Relaxed crystal structures

HfFeSi (Pnma), relaxed in r2SCAN:
{"group": "Pnma", "cell": {"a": 6.523, "b": 3.619, "c": 7.575}, "sites": [["Hf", "4c", -0.034, 0.25, 0.1757], ["Fe", "4c", 0.3687, 0.25, 0.9398], ["Si", "4c", 0.236, 0.25, 0.6265]]}

Hf3Cu4Ge2 (P-62m), relaxed in r2SCAN:
{"group": "P-62m", "cell": {"a": 6.338, "c": 3.981}, "sites": [["Hf", "3f", 0.4102, 0, 0], ["Cu", "1a", 0, 0, 0], ["Cu", "3g", 0.7607, 0, 0.5], ["Ge", "2d", "1/3", "2/3", 0.5]]}

HfPtGa (P-62c), relaxed in r2SCAN:
{"group": "P-62c", "cell": {"a": 7.125, "c": 7.042}, "sites": [["Hf", "6h", 0.0235, 0.4085, 0.25], ["Pt", "2b", 0, 0, 0.25], ["Pt", "4f", "1/3", "2/3", 0.5328], ["Ga", "6g", 0.7323, 0, 0]]}

Hf4Co7Ge6 (Im-3m), relaxed in r2SCAN:
{"group": "Im-3m", "cell": {"a": 7.8}, "sites": [["Hf", "8c", 0.25, 0.25, 0.25], ["Co", "2a", 0, 0, 0], ["Co", "12d", 0.25, 0, 0.5], ["Ge", "12e", 0.3164, 0, 0]]}

HfNi4As2 (P42/mnm), relaxed in r2SCAN:
{"group": "P4_2/mnm", "cell": {"a": 7.003, "c": 3.716}, "sites": [["Hf", "2a", 0, 0, 0], ["Ni", "8i", 0.1564, 0.5899, 0], ["As", "4f", 0.2833, 0.2833, 0]]}

HfFeSi2 (Immm), relaxed in r2SCAN:
{"group": "Immm", "cell": {"a": 5.048, "b": 7.787, "c": 17.048}, "sites": [["Hf", "4i", 0, 0, 0.1418], ["Hf", "8l", 0, 0.261, 0.4056], ["Fe", "4g", 0, 0.2535, 0], ["Fe", "8k", 0.25, 0.25, 0.25], ["Si", "4e", 0.2566, 0, 0], ["Si", "4f", 0.2599, 0.5, 0], ["Si", "4i", 0, 0, 0.3001], ["Si", "4j", 0.5, 0, 0.2114], ["Si", "8l", 0, 0.3506, 0.1358]]}

HfReSi (P-62m), relaxed in r2SCAN:
{"group": "P-62m", "cell": {"a": 6.936, "c": 3.382}, "sites": [["Hf", "3f", 0.4027, 0, 0], ["Re", "3g", 0.7445, 0, 0.5], ["Si", "1a", 0, 0, 0], ["Si", "2d", "1/3", "2/3", 0.5]]}

Hf5CuPb3 (P63/mcm), relaxed in r2SCAN:
{"group": "P6_3/mcm", "cell": {"a": 8.662, "c": 5.854}, "sites": [["Hf", "4d", "1/3", "2/3", 0], ["Hf", "6g", 0.2554, 0, 0.25], ["Cu", "2b", 0, 0, 0], ["Pb", "6g", 0.6114, 0, 0.25]]}
